Relaxed structures: P-3m1 Mg3Sb2(10-11) on P3121 B2O3(01-11)

2 cells of Mg3Sb2(10-11) on 2 of B2O3(01-11), with [11-2-3] along [2-1-10]; the film is strained by +3.8% and +0.1% in the plane and −1.8% along its normal. The learned potential PET-MAD placed the film on the substrate, for up to three pairs of terminations. DFT then relaxed up to 6 Å on each side of the interface, with the rest of the substrate held and the rest of the film rigid, and the same atoms of each slab alone.

The strained slab of P-3m1 Mg3Sb2(10-11) alone (42 Mg and 28 Sb atoms), relaxed in r2SCAN+rVV10:
70
Lattice="-8.6476 0 0 2.1619 -9.0063 0 0 0 35.84" pbc="T T F"
Mg -3.882 -8.32 6.92
Mg -4.963 -3.815 6.922
Sb -5.855 -6.4 7.229
Sb -6.938 -1.898 7.234
Sb -1.267 -7.748 7.927
Sb -2.35 -3.245 7.933
Mg 0.113 -5.164 7.992
Mg -0.968 -0.662 7.995
Mg -3.268 -5.814 8.726
Mg -4.349 -1.307 8.731
Mg -6.16 -6.622 10.047
Mg -7.245 -2.12 10.052
Sb 0.47 -4.72 10.77
Sb -0.609 -0.211 10.77
Mg -1.132 -7.723 11.028
Mg -2.233 -3.243 11.031
Sb -3.671 -5.997 11.505
Sb -4.753 -1.494 11.507
Mg -4.606 -8.614 12.116
Mg -5.687 -4.11 12.116
Mg 0.052 -4.942 13.51
Mg -1.029 -0.439 13.51
Sb -0.887 -7.568 14.124
Sb -1.968 -3.065 14.124
Mg -3.489 -5.911 14.512
Mg -4.57 -1.408 14.512
Sb -5.004 -8.758 14.9
Sb -6.085 -4.255 14.9
Mg 1.628 -6.882 15.516
Mg 0.547 -2.379 15.516
Mg -1.281 -7.714 16.909
Mg -2.362 -3.211 16.909
Sb -3.3 -5.837 17.523
Sb -4.381 -1.333 17.523
Mg -4.821 -8.683 17.912
Mg -5.902 -4.18 17.912
Sb 1.23 -7.027 18.299
Sb 0.149 -2.523 18.299
Mg -0.785 -5.151 18.915
Mg -1.866 -0.648 18.915
Mg -3.694 -5.983 20.308
Mg -4.775 -1.479 20.308
Sb -4.633 -8.608 20.923
Sb -5.714 -4.105 20.923
Mg 1.413 -6.951 21.311
Mg 0.332 -2.448 21.311
Sb -1.184 -5.295 21.698
Sb -2.264 -0.792 21.698
Mg -2.118 -7.922 22.314
Mg -3.199 -3.419 22.314
Mg -5.027 -8.754 23.708
Mg -6.108 -4.251 23.708
Sb 1.602 -6.877 24.322
Sb 0.52 -2.374 24.322
Mg -0.924 -5.139 24.789
Mg -2.005 -0.636 24.789
Sb -2.528 -8.155 25.06
Sb -3.609 -3.652 25.06
Mg -4.551 -6.248 25.77
Mg -5.632 -1.744 25.77
Mg 1.205 -7.069 27.097
Mg 0.124 -2.566 27.097
Mg -2.199 -7.731 27.843
Mg -3.279 -3.228 27.843
Sb -0.813 -5.14 27.867
Sb -1.894 -0.636 27.867
Sb -4.863 -6.478 28.592
Sb -5.944 -1.975 28.592
Mg -6.844 -4.56 28.891
Mg -7.925 -0.056 28.891
